Relaxed point defects in Sc3Ru2Zn (P4/mmm)

Each is one defect in a periodic cell, named by the atoms that it adds and removes. Nearby atoms may have rearranged, and its site needn't be the most stable one. Unless it was free, the lattice is the bulk crystal's, which may come from another functional.

One interstitial O atom (ORu24Sc36Zn12), relaxed in r2SCAN with the lattice free:
73
Lattice="6.5242 0 -9.7132 -13.0484 -9.7223 9.7132 0 0 -19.4263" pbc="T T T"
Sc 0.002 -3.292 -22.5
Sc 3.211 -0.034 -22.464
Ru -1.628 -4.879 -21.057
Ru 1.62 -1.636 -21.015
Sc -6.522 -9.72 -19.359
Sc -3.26 -6.479 -19.418
Sc 0.002 -3.244 -19.418
Sc 3.264 -0.009 -19.418
Ru -4.864 -8.105 -17.769
Ru -1.616 -4.852 -17.821
Ru -1.628 -1.608 -17.778
Ru 1.632 -1.608 -17.778
Sc -3.207 -6.454 -16.372
Sc 3.317 -0.034 -16.372
Sc -3.26 -3.244 -16.35
Sc 0.002 -3.195 -16.336
Sc -6.522 -9.623 -16.216
Sc -6.522 -6.587 -16.216
Zn -8.53 -8.105 -14.561
O -6.522 -8.105 -14.561
Zn -4.514 -8.105 -14.561
Zn -4.862 -4.862 -14.561
Zn -1.583 -4.829 -14.561
Zn -1.658 -1.625 -14.561
Zn 1.662 -1.625 -14.561
Sc -6.522 -9.623 -12.907
Sc -6.522 -6.587 -12.907
Sc -3.207 -6.454 -12.75
Sc -3.26 -3.244 -12.773
Sc 0.002 -3.195 -12.787
Sc 3.317 -0.034 -12.75
Ru -8.18 -8.105 -11.353
Ru -4.864 -8.105 -11.353
Ru -4.892 -4.879 -11.344
Ru -1.616 -4.852 -11.301
Ru -1.628 -1.608 -11.344
Ru 1.632 -1.608 -11.344
Sc -6.522 -9.72 -9.763
Sc -6.522 -6.49 -9.763
Sc -3.26 -6.479 -9.705
Sc -3.26 -3.244 -9.705
Sc 0.002 -3.244 -9.705
Sc 3.264 -0.009 -9.705
Ru -8.137 -8.105 -8.116
Ru -4.907 -8.105 -8.116
Ru -4.904 -4.852 -8.108
Ru -1.628 -4.879 -8.065
Ru -1.616 -1.636 -8.108
Ru 1.62 -1.636 -8.108
Sc -6.522 -6.473 -6.651
Sc -3.313 -6.454 -6.659
Sc 0.002 -0.015 -6.651
Sc 3.211 -0.034 -6.659
Sc 0.002 -3.292 -6.623
Sc -3.26 -3.244 -6.636
Zn -8.106 -8.105 -4.848
Zn -4.938 -8.105 -4.848
Zn -1.658 -4.862 -4.848
Zn -4.937 -4.829 -4.848
Zn -1.583 -1.659 -4.848
Zn 1.587 -1.659 -4.848
Sc -3.26 -3.244 -3.059
Sc -6.522 -6.473 -3.045
Sc -3.313 -6.454 -3.037
Sc 0.002 -0.015 -3.045
Ru -8.137 -8.105 -1.58
Ru -4.907 -8.105 -1.58
Ru -4.904 -4.852 -1.588
Ru -1.616 -1.636 -1.588
Sc -3.26 -3.244 0.009
Sc -6.522 -6.49 0.067
Ru -4.892 -4.879 1.648
Ru -8.18 -8.105 1.657
